Relaxed point defects in SeTe4Be5 (I-4)

Each is one defect in a periodic cell, named by the atoms that it adds and removes. Nearby atoms may have rearranged, and its site needn't be the most stable one. Unless it was free, the lattice is the bulk crystal's, which may come from another functional.

Sb in place of one Te atom (Be25SbSe5Te19, charge +2, atomic moments summing to 0.6 μB), relaxed in r2SCAN:
50
Lattice="-4.3951 -4.3951 -8.3376 0 8.7901 -5.5584 8.7901 0 -5.5584" pbc="T T T"
Te 1.766 3.492 -16.639
Be 4.318 0.054 -15.405
Be 0.81 1.64 -15.395
Be 2.741 5.209 -15.197
Te 2.631 0.873 -13.904
Te -0.885 2.594 -13.9
Se 4.393 4.402 -13.88
Be 5.166 -2.835 -12.626
Be 3.561 2.74 -12.633
Be 5.21 6.058 -12.587
Be -0.009 4.381 -12.52
Be 1.695 -0.838 -12.445
Be -1.673 0.83 -12.442
Se 0.042 0.035 -11.17
Te 3.512 -1.82 -11.125
Te 5.267 1.714 -11.146
Te -3.525 1.797 -11.142
Te 1.801 3.514 -11.129
Te 6.977 5.241 -11.115
Te -1.799 5.271 -11.129
Te 3.499 7.034 -11.065
Se 8.725 8.7 -11.111
Be 0.871 1.664 -9.856
Be -0.649 -1.561 -9.845
Be 7.902 7.079 -9.829
Be 4.391 -0.055 -9.735
Be -2.765 3.572 -9.651
Be 6.008 3.567 -9.663
Be 2.722 5.223 -9.637
Sb -2.768 -1.238 -8.672
Te 2.619 0.881 -8.354
Te -0.886 2.582 -8.392
Te 0.902 -2.608 -8.315
Te 6.165 -0.916 -8.329
Te 7.862 2.555 -8.346
Se 4.38 4.372 -8.342
Te 0.868 6.168 -8.348
Be 3.555 2.717 -7.054
Be -0.013 4.387 -6.962
Be 1.7 -0.819 -6.871
Be 7.088 0.78 -6.848
Be 1.622 7.907 -6.828
Be -1.464 1.124 -6.637
Te 1.773 3.5 -5.566
Se 0.029 -0.026 -5.542
Te 5.264 1.792 -5.549
Be -0.857 -1.692 -4.261
Be 0.832 1.689 -4.258
Be 4.446 0.017 -4.166
Te 2.549 0.95 -2.661

Sb in place of one Te atom (Be50SbSe10Te39, charge -1), relaxed in r2SCAN:
100
Lattice="8.7901 8.7901 5.5584 -8.7901 0 11.1168 13.1852 -4.3951 2.7792" pbc="T T T"
Be 4.392 0.013 1.393
Te 9.685 -2.607 2.783
Te 6.184 -0.886 2.779
Te 2.604 0.882 2.785
Se 4.4 4.401 2.786
Be 14.039 -2.692 4.036
Be 3.568 2.73 4.061
Be 8.79 4.39 4.169
Be 1.678 -0.823 4.262
Be 10.469 -0.823 4.268
Be -1.666 0.846 4.263
Be 7.127 0.827 4.266
Te 3.512 -1.789 5.569
Te 12.299 -1.794 5.56
Se 0 0 5.556
Se 8.791 -0.001 5.562
Te 5.278 1.784 5.558
Te 14.073 1.797 5.561
Te 1.786 3.508 5.552
Te 10.578 3.51 5.56
Te 7.003 5.276 5.561
Se 8.785 8.778 5.562
Be 7.965 7.123 6.847
Be 7.959 -1.662 6.863
Be 13.185 0.002 6.93
Be 0.831 1.666 6.855
Be 9.62 1.666 6.857
Be 18.411 1.654 6.853
Be -4.409 -0.003 6.952
Be 4.401 -0.001 6.957
Be 6.062 3.559 7.039
Be 14.838 3.561 7.038
Be 2.73 5.222 7.035
Be 11.521 5.229 7.041
Te 9.67 -2.606 8.342
Te -2.609 -0.889 8.336
Te 6.182 -0.89 8.347
Te 2.608 0.887 8.337
Te 11.401 0.888 8.332
Te -0.888 2.607 8.338
Te 7.902 2.607 8.341
Te 16.691 2.61 8.339
Se 4.395 4.397 8.328
Se 13.184 4.403 8.343
Te 9.677 6.183 8.342
Te 6.185 7.908 8.335
Be 3.58 2.731 9.636
Be 12.353 2.731 9.633
Be 5.225 6.06 9.625
Be 14.015 6.064 9.639
Be 5.226 -2.74 9.653
Be -0.004 4.393 9.733
Be 8.791 4.394 9.73
Be 17.582 4.397 9.727
Be 1.677 -0.841 9.827
Be 10.45 -0.819 9.822
Be -1.665 0.828 9.837
Be 7.127 0.831 9.839
Te 7.008 -3.519 11.117
Te 3.507 -1.788 11.114
Se 0.007 -0.005 11.118
Se 8.798 -0.001 11.11
Te -3.507 1.781 11.108
Te 5.272 1.791 11.112
Te 14.068 1.786 11.114
Te 1.787 3.503 11.114
Te 10.578 3.506 11.118
Te 6.997 5.28 11.111
Te 15.792 5.281 11.121
Te 3.509 6.993 11.113
Be -0.822 -1.669 12.418
Be 7.919 -1.642 12.445
Be 0.831 1.658 12.428
Be 9.603 1.66 12.413
Be 7.959 7.123 12.409
Be 4.435 -0.019 12.539
Be 2.745 -3.57 12.595
Be 6.067 3.549 12.6
Be -2.747 3.553 12.604
Be 14.848 3.56 12.603
Be 2.729 5.217 12.601
Be 11.521 5.221 12.603
Sb 6.183 -0.887 13.897
Te 2.603 0.887 13.892
Te 11.388 0.881 13.896
Te -0.894 2.605 13.898
Te 7.904 2.607 13.902
Se 4.394 4.389 13.892
Se 13.185 4.391 13.897
Te 0.884 6.179 13.894
Te 9.674 6.188 13.892
Be 3.569 2.716 15.195
Be 12.355 2.722 15.191
Be 5.22 6.055 15.191
Be 7.103 0.778 15.349
Be 8.786 4.39 15.273
Be 1.656 7.969 15.38
Te 10.575 3.504 16.669
Te 7 5.285 16.675
Te 3.508 7.005 16.674

Sb in place of one Te atom (Be50SbSe10Te39, charge +1), relaxed in r2SCAN:
100
Lattice="8.7901 8.7901 5.5584 -8.7901 0 11.1168 13.1852 -4.3951 2.7792" pbc="T T T"
Be 4.39 0.005 1.397
Te 9.666 -2.61 2.776
Te 6.179 -0.884 2.777
Te 2.597 0.882 2.778
Se 4.421 4.374 2.782
Be 14 -2.748 4.072
Be 3.551 2.706 4.091
Be 8.8 4.399 4.177
Be 1.665 -0.833 4.263
Be 10.453 -0.832 4.262
Be -1.672 0.823 4.269
Be 7.125 0.83 4.266
Te 14.067 1.719 5.494
Te 3.51 -1.788 5.554
Te 12.285 -1.8 5.562
Se -0.007 -0.003 5.556
Se 8.788 0.001 5.557
Te 5.277 1.786 5.565
Te 1.79 3.509 5.564
Te 10.591 3.505 5.555
Te 6.999 5.269 5.564
Se 8.749 8.756 5.571
Be 9.624 1.666 6.849
Be 7.955 -1.659 6.856
Be 4.393 -0.004 6.95
Be 13.192 -0.032 6.95
Be 0.827 1.66 6.851
Be 18.427 1.682 6.877
Be 7.941 7.106 6.877
Be -4.383 0.047 6.983
Be 14.859 3.562 7.031
Be 2.728 5.233 7.046
Be 11.521 5.224 7.042
Be 6.051 3.565 7.05
Te 9.667 -2.593 8.345
Te -2.617 -0.875 8.348
Te 6.182 -0.878 8.344
Te 2.601 0.888 8.33
Te 11.415 0.894 8.317
Te -0.875 2.613 8.337
Te 7.906 2.615 8.332
Te 16.687 2.608 8.33
Se 4.386 4.416 8.341
Se 13.191 4.384 8.319
Te 9.672 6.179 8.34
Te 6.162 7.903 8.345
Be 5.211 -2.703 9.645
Be 3.556 2.748 9.617
Be 12.371 2.73 9.628
Be 14.017 6.058 9.626
Be 0.014 4.403 9.72
Be 8.792 4.396 9.728
Be 17.571 4.4 9.732
Be 5.212 6.076 9.653
Be 1.638 -0.815 9.811
Be 10.494 -0.818 9.802
Be -1.646 0.836 9.819
Be 7.128 0.845 9.813
Te 3.462 -1.796 11.101
Se -0.007 0.001 11.115
Se 8.835 0.032 11.081
Te -3.468 1.788 11.132
Te 5.265 1.806 11.081
Te 14.077 1.803 11.123
Te 1.786 3.521 11.113
Te 10.594 3.523 11.107
Te 6.997 5.283 11.115
Te 15.786 5.29 11.116
Te 6.95 -3.435 11.215
Te 3.491 7.046 11.159
Be -0.834 -1.666 12.414
Be 0.822 1.674 12.406
Be 9.671 1.672 12.391
Be 7.948 7.131 12.408
Be 8.114 -1.544 12.461
Be 4.359 0.046 12.46
Be 2.715 -3.57 12.608
Be -2.684 3.572 12.594
Be 6.028 3.572 12.579
Be 14.851 3.585 12.609
Be 2.723 5.235 12.602
Be 11.528 5.233 12.601
Sb 6.074 -1.079 13.657
Te 7.898 2.58 13.846
Te 2.586 0.884 13.878
Te 11.418 0.896 13.894
Te -0.878 2.612 13.907
Se 4.388 4.401 13.889
Se 13.188 4.41 13.91
Te 0.886 6.196 13.903
Te 9.663 6.174 13.883
Be 3.558 2.73 15.156
Be 12.365 2.741 15.198
Be 5.208 6.066 15.191
Be 8.786 4.403 15.287
Be 1.642 7.958 15.418
Be 7.298 1.031 15.534
Te 10.567 3.508 16.663
Te 6.989 5.273 16.66
Te 3.502 7.008 16.683

Sb in place of one Te atom (Be50SbSe10Te39, atomic moments summing to 0.6 μB), relaxed in r2SCAN:
100
Lattice="8.7901 8.7901 5.5584 -8.7901 0 11.1168 13.1852 -4.3951 2.7792" pbc="T T T"
Be 4.372 0.004 1.405
Te 9.672 -2.605 2.784
Te 6.175 -0.883 2.783
Te 2.591 0.881 2.799
Se 4.43 4.396 2.819
Be 13.988 -2.731 4.081
Be 3.57 2.724 4.081
Be 8.8 4.391 4.179
Be 1.663 -0.829 4.279
Be 10.464 -0.839 4.273
Be -1.673 0.829 4.281
Be 7.128 0.825 4.268
Te 3.507 -1.787 5.57
Te 12.285 -1.797 5.587
Se -0.009 -0.004 5.574
Se 8.791 -0.006 5.562
Te 5.284 1.785 5.567
Te 14.089 1.779 5.564
Te 1.79 3.508 5.564
Te 10.596 3.504 5.56
Te 7.011 5.275 5.568
Se 8.769 8.773 5.574
Be 7.958 -1.669 6.861
Be 13.191 -0.002 6.948
Be 0.827 1.665 6.859
Be 9.622 1.665 6.851
Be 18.422 1.666 6.876
Be 7.957 7.115 6.866
Be -4.408 0.005 6.957
Be 4.394 0 6.954
Be 6.063 3.563 7.045
Be 14.855 3.559 7.048
Be 2.73 5.224 7.048
Be 11.522 5.228 7.051
Te 6.179 -0.885 8.341
Te 2.602 0.891 8.345
Te 11.4 0.896 8.331
Te 7.91 2.611 8.336
Se 4.398 4.399 8.338
Se 13.187 4.392 8.34
Te 9.676 6.184 8.35
Te 9.664 -2.604 8.354
Te -2.627 -0.88 8.351
Te -0.893 2.607 8.352
Te 16.699 2.61 8.353
Te 6.18 7.904 8.352
Be 5.216 -2.736 9.623
Be 3.574 2.732 9.631
Be 12.358 2.731 9.641
Be 5.224 6.06 9.641
Be 14.008 6.059 9.638
Be 0.004 4.393 9.738
Be 8.791 4.396 9.735
Be 17.583 4.396 9.738
Be 1.647 -0.83 9.806
Be 10.468 -0.82 9.813
Be -1.687 0.838 9.825
Be 7.13 0.838 9.809
Te 6.973 -3.496 11.132
Te 3.487 -1.803 11.101
Se -0.011 0.007 11.125
Se 8.803 0.026 11.095
Te -3.577 1.82 11.132
Te 5.291 1.789 11.112
Te 14.071 1.789 11.126
Te 1.799 3.502 11.124
Te 10.577 3.507 11.12
Te 6.997 5.279 11.124
Te 15.788 5.283 11.119
Te 3.501 7.003 11.128
Be 7.933 -1.608 12.343
Be -0.834 -1.666 12.422
Be 4.432 -0.047 12.431
Be 0.856 1.651 12.415
Be 9.621 1.672 12.425
Be 7.949 7.123 12.422
Be 2.73 -3.576 12.61
Be -2.727 3.566 12.612
Be 6.072 3.555 12.617
Be 14.848 3.567 12.606
Be 2.733 5.221 12.613
Be 11.516 5.223 12.602
Te 2.665 0.854 13.9
Te 11.401 0.882 13.904
Te -0.863 2.595 13.903
Te 7.915 2.605 13.912
Se 4.4 4.391 13.903
Se 13.177 4.391 13.895
Te 0.884 6.181 13.902
Te 9.664 6.185 13.894
Sb 6.172 -0.904 13.982
Be 3.593 2.716 15.2
Be 12.356 2.728 15.2
Be 5.22 6.056 15.205
Be 8.79 4.393 15.288
Be 7.168 0.791 15.388
Be 1.646 7.961 15.398
Te 10.576 3.507 16.681
Te 7.001 5.283 16.683
Te 3.501 7.008 16.681
